Relaxed structures: amorphous Si73B27 oxynitride with 25% N

A learned potential made each cell by melting and quenching, and DFT then relaxed it at 0 K.

A cell of the glass, with its volume free (B11N15O48Si27), relaxed in r2SCAN+rVV10:
101
Lattice="11.0396 0 0 0 11.0396 0 0 0 11.0396" pbc="T T T"
O 7.744 2.838 0.125
Si 9.002 3.808 0.316
Si 2.511 9.461 0.373
O 5.291 2.178 0.52
B 8.437 10.739 0.546
O 7.191 0.296 0.573
Si 1.157 6.999 0.829
O 8.354 5.235 0.921
O 2.695 1.967 1.008
N 2.51 5.879 1.026
Si 9.168 6.621 1.041
N 10.319 3.264 1.109
O 3.585 10.413 1.074
O 1.657 8.481 1.374
N 10.807 6.193 1.465
N 9.441 10.949 1.468
Si 4.153 2.411 1.631
O 8.486 7.768 1.951
Si 10.894 4.438 2.078
O 4.05 3.907 2.226
Si 2.784 4.9 2.497
B 9.919 0.127 2.619
O 1.383 4.139 2.578
Si 4.03 10.781 2.578
O 4.451 1.291 2.754
B 7.791 8.135 3.047
O 5.276 9.87 3.06
O 7.57 9.462 3.294
O 10.103 4.468 3.536
O 2.704 10.469 3.459
B 6.471 10.169 3.676
O 10.448 0.206 3.8
O 7.366 7.187 3.945
O 3.021 5.423 4.051
O 0.306 2.57 4.47
O 6.562 0.102 4.637
B 10.71 3.838 4.562
Si 0.052 1.07 5.015
Si 2.824 10.606 5.054
O 4.033 0.626 5.345
Si 7.613 7.189 5.532
N 1.321 0.112 5.683
Si 3.077 5.101 5.662
O 3.164 9.141 5.687
N 10.782 4.488 5.826
Si 5.557 0.477 5.874
O 9.144 6.737 5.866
O 4.414 4.178 5.988
O 7.491 8.684 6.11
O 10.062 1.229 6.246
O 6.55 6.187 6.253
O 2.777 6.577 6.346
O 2.018 4.083 6.416
N 6.14 1.858 6.749
B 0.718 3.878 6.696
Si 9.694 5.454 6.676
Si 2.875 8.115 6.912
O 5.512 10.205 6.865
Si 5.022 3.165 7.149
O 8.387 4.547 7.069
Si 6.921 9.556 7.332
Si 1.426 10.729 7.346
Si 7.017 5.266 7.531
O 7.817 10.864 7.611
N 1.556 9 7.718
O 2.872 0.372 7.766
Si 10.32 1.692 7.788
N 0.193 3.168 7.893
Si 7.331 1.339 7.992
O 3.823 2.552 8.05
O 5.933 4.198 8.032
O 4.094 8.008 7.986
N 10.523 5.867 8.154
O 8.808 1.966 8.331
N 0.306 0.422 8.453
B 2.988 1.566 8.463
O 7.387 6.332 8.69
O 6.9 8.661 8.669
O 10.185 8.724 8.937
Si 10.87 4.364 9.051
B 6.66 7.398 9.134
Si 0.866 8.921 9.295
O 6.465 1.424 9.352
Si 10.389 7.002 9.38
O 3.352 6.005 9.466
Si 4.104 7.433 9.504
B 1.252 0.463 9.646
N 2.181 1.598 9.679
O 9.481 4.205 9.823
O 1.07 4.725 10.008
O 5.624 7.203 9.993
B 9.218 8.769 10.118
N 0.843 7.416 10.154
N 1.374 10.226 10.318
O 3.387 8.504 10.447
O 3.275 3.617 10.525
Si 2.581 5.061 10.523
N 9.167 7.398 10.526
O 8.692 9.907 10.484
B 2.648 2.399 10.755
Si 6.684 1.684 10.942
